Relaxed structures: P-3m1 SnS2(0001) on P42/mnm GeO2(110)

6 cells of SnS2(0001) on 4 of GeO2(110), with [1-100] along [1-10]; the film is strained by +4.6% and −2.0% in the plane and −0.9% along its normal. The learned potential PET-MAD placed the film on the substrate, for up to three pairs of terminations. DFT then relaxed up to 6 Å on each side of the interface, with the rest of the substrate held and the rest of the film rigid, and the same atoms of each slab alone.

The strained slab of P-3m1 SnS2(0001) alone (48 S and 24 Sn atoms), relaxed in r2SCAN+rVV10:
72
Lattice="0 6.2219 0 -11.5011 0 0 0 0 33.6" pbc="T T F"
S -10.476 1.613 6.525
S -6.643 1.615 6.525
S -2.81 1.613 6.527
S -8.556 4.723 6.525
S -4.723 4.724 6.523
S -0.89 4.723 6.524
Sn -0.891 2.65 7.97
Sn -8.558 2.651 7.971
Sn -4.724 2.651 7.97
Sn -10.472 5.762 7.97
Sn -6.64 5.762 7.97
Sn -2.805 5.762 7.971
S -8.555 0.576 9.42
S -4.724 0.576 9.419
S -0.886 0.576 9.42
S -10.478 3.688 9.419
S -6.64 3.687 9.419
S -2.808 3.687 9.419
S -8.557 2.784 12.439
S -4.724 2.784 12.439
S -0.89 2.784 12.439
S -10.474 5.895 12.439
S -6.64 5.895 12.439
S -2.807 5.895 12.439
Sn -8.558 0.714 13.887
Sn -4.724 0.714 13.887
Sn -0.89 0.714 13.887
Sn -10.475 3.825 13.887
Sn -6.641 3.825 13.887
Sn -2.807 3.825 13.887
S -10.475 1.754 15.336
S -6.641 1.754 15.336
S -2.808 1.754 15.336
S -8.558 4.865 15.336
S -4.724 4.865 15.336
S -0.891 4.865 15.336
S -8.557 2.784 18.313
S -4.724 2.784 18.313
S -0.89 2.784 18.313
S -10.474 5.895 18.313
S -6.64 5.895 18.313
S -2.807 5.895 18.313
Sn -8.558 0.714 19.762
Sn -4.724 0.714 19.762
Sn -0.89 0.714 19.762
Sn -10.475 3.825 19.762
Sn -6.641 3.825 19.762
Sn -2.807 3.825 19.762
S -10.475 1.754 21.21
S -6.641 1.754 21.21
S -2.808 1.754 21.21
S -8.558 4.865 21.21
S -4.724 4.865 21.21
S -0.891 4.865 21.21
S -8.559 2.734 24.182
S -4.725 2.734 24.182
S -0.891 2.734 24.182
S -10.475 5.845 24.182
S -6.642 5.845 24.182
S -2.808 5.845 24.182
Sn -8.557 0.66 25.63
Sn -4.723 0.66 25.63
Sn -0.889 0.66 25.63
Sn -10.473 3.771 25.63
Sn -6.64 3.771 25.63
Sn -2.806 3.771 25.63
S -10.475 1.697 27.077
S -6.641 1.697 27.077
S -2.807 1.697 27.077
S -8.558 4.808 27.077
S -4.724 4.808 27.077
S -0.89 4.808 27.077
